Relaxed surfaces of Ba4Nb3O12 (P63mc)

Miller indices refer to the conventional cell with roughly a = 5.9 Å, c = 19.5 Å. A slab's termination, or an adsorbate's site, needn't be the most stable one. Unless it was free, the lattice is the bulk crystal's, which may come from another functional.

A (11-23) slab (32 Ba, 24 Nb and 96 O atoms, net moment 7.9 μB), relaxed in r2SCAN with the first 70 atoms held:
152
Lattice="10.1095 0 0 5.0547 21.0838 0 0 0 29.1513" pbc="T T F"
O 5.947 19.863 12.116
Nb 10.109 2.696 12.205
Ba 11.794 9.876 12.274
O 2.514 6.644 12.378
O 7.569 6.625 12.419
O 5.028 17.176 12.399
Ba 10.109 17.421 12.511
Ba 3.37 3.865 12.739
O 8.39 3.986 12.794
O 4.195 14.541 12.766
O 9.25 14.516 12.821
Nb 6.74 18.414 12.964
Ba 8.425 11.61 13.066
O 4.23 1.309 13.21
O 9.285 1.335 13.154
O 3.405 11.864 13.182
Nb 6.74 5.024 13.267
O 9.217 8.787 13.287
O 4.163 8.716 13.443
O 8.325 19.293 13.365
Nb 5.055 12.632 13.533
Ba 13.479 19.812 13.602
O 5.081 6.028 13.726
O 7.595 16.561 13.747
O 12.65 16.58 13.705
Ba 10.109 6.273 13.838
O 0.86 3.368 14.149
O 5.915 3.393 14.094
Ba 11.794 13.801 14.066
O 6.775 13.922 14.121
Nb 3.37 7.266 14.291
Ba 1.685 0.462 14.393
O 6.704 0.716 14.509
O 10.934 11.245 14.537
O 5.879 11.271 14.481
Nb 8.425 14.96 14.595
O 5.947 18.723 14.614
O 11.894 8.145 14.692
O 11.002 18.652 14.771
Nb 5.055 1.485 14.86
Ba 6.74 8.664 14.929
O 7.569 5.432 15.033
O 2.514 5.413 15.074
O 10.083 15.964 15.053
Ba 5.055 16.209 15.165
Ba 8.425 2.654 15.394
O 3.335 2.774 15.449
O 9.25 13.329 15.421
O 4.195 13.304 15.476
Nb 11.794 17.202 15.619
Ba 3.37 10.398 15.721
O 4.23 0.123 15.809
O 8.46 10.652 15.837
O 9.285 0.097 15.865
Nb 1.685 3.812 15.922
O 4.163 7.575 15.942
O 13.38 18.081 16.02
O 9.217 7.504 16.098
Nb 10.109 11.421 16.187
Ba 8.425 18.6 16.257
O 10.136 4.816 16.381
O 12.65 15.349 16.402
O 7.595 15.368 16.36
Ba 5.055 5.062 16.493
O 0.86 2.181 16.749
Ba 6.74 12.59 16.721
O 5.915 2.156 16.804
O 11.829 12.71 16.776
Nb 8.425 6.054 16.946
Ba 11.794 20.334 17.048
O 3.516 3.261 7.928
O 6.124 4.523 8.695
Ba 1.263 2.867 8.98
O 10.857 5.358 8.985
O 13.249 19.695 9.006
Nb 4.563 3.793 9.298
O 11.706 13.139 9.4
O 10.158 19.07 9.782
Ba 5.143 18.217 9.894
O 8.972 14.203 10.021
Ba 8.214 5.033 10.079
O 3.277 5.005 10.177
Ba 3.924 13.218 10.165
Nb 11.923 19.304 10.197
O 4.643 2.216 10.308
O 4.317 15.719 10.269
O 2.434 7.777 10.447
O 9.218 2.657 10.54
Nb 1.499 6.042 10.514
Nb 10.598 13.765 10.707
O 9.413 9.9 10.816
O 9.885 7.018 10.951
Ba 4.909 7.165 11.174
O 7.46 17.618 11.193
O 12.689 17.855 11.164
Ba 8.685 20.912 11.178
O 6.867 8.824 11.251
Ba 7.01 15.036 11.438
O 5.92 4.571 11.547
O 11.83 15.112 11.459
O 1.605 1.918 11.637
O 10.988 4.6 11.637
Nb 8.687 8.428 11.566
O 11.745 20.517 11.58
Ba 6.783 1.931 11.822
O 10.654 12.339 11.898
O 5.909 12.542 11.864
Nb 13.572 16.099 11.988
O 5.818 9.922 17.128
O 6.16 17.358 17.247
O 10.895 10.087 17.275
O 11.064 17.576 17.323
O 6.818 6.903 17.384
Ba 11.899 7.52 17.417
Nb 3.479 13.822 17.377
Nb 9.948 0.253 17.546
O 7.545 4.204 17.57
O 5.059 14.869 17.647
O 6.665 20.766 17.558
O 2.536 4.19 17.772
Ba 10.235 14.987 17.822
Ba 3.406 1.53 17.959
O 4.192 12.111 18.041
O 9.238 12.135 18.092
O 8.613 1.705 18.2
Ba 8.383 9.182 18.251
O 14.062 20.012 18.411
Nb 6.914 15.94 18.465
O 8.496 16.819 18.574
Ba 13.808 17.37 18.58
Nb 6.918 2.699 18.678
O 9.195 6.363 18.669
O 5.873 1.026 18.798
Nb 5.171 10.142 18.832
O 5.056 3.742 18.924
O 3.369 9.685 18.876
O 12.6 14.251 18.9
O 7.544 14.144 19.037
Ba 10.043 3.877 19.101
O 3.648 6.464 19.065
O 6.509 11.561 19.444
Ba 11.869 11.713 19.37
Nb 3.42 4.745 19.582
O 6.068 8.808 19.702
Nb 8.402 12.506 19.734
O 5.851 16.642 19.759
Ba 6.514 6.253 19.969
O 7.57 3.431 20.185
O 8.44 10.711 20.428
O 1.924 4.362 20.528
O 9.827 13.102 20.635
O 4.741 4.651 21.027
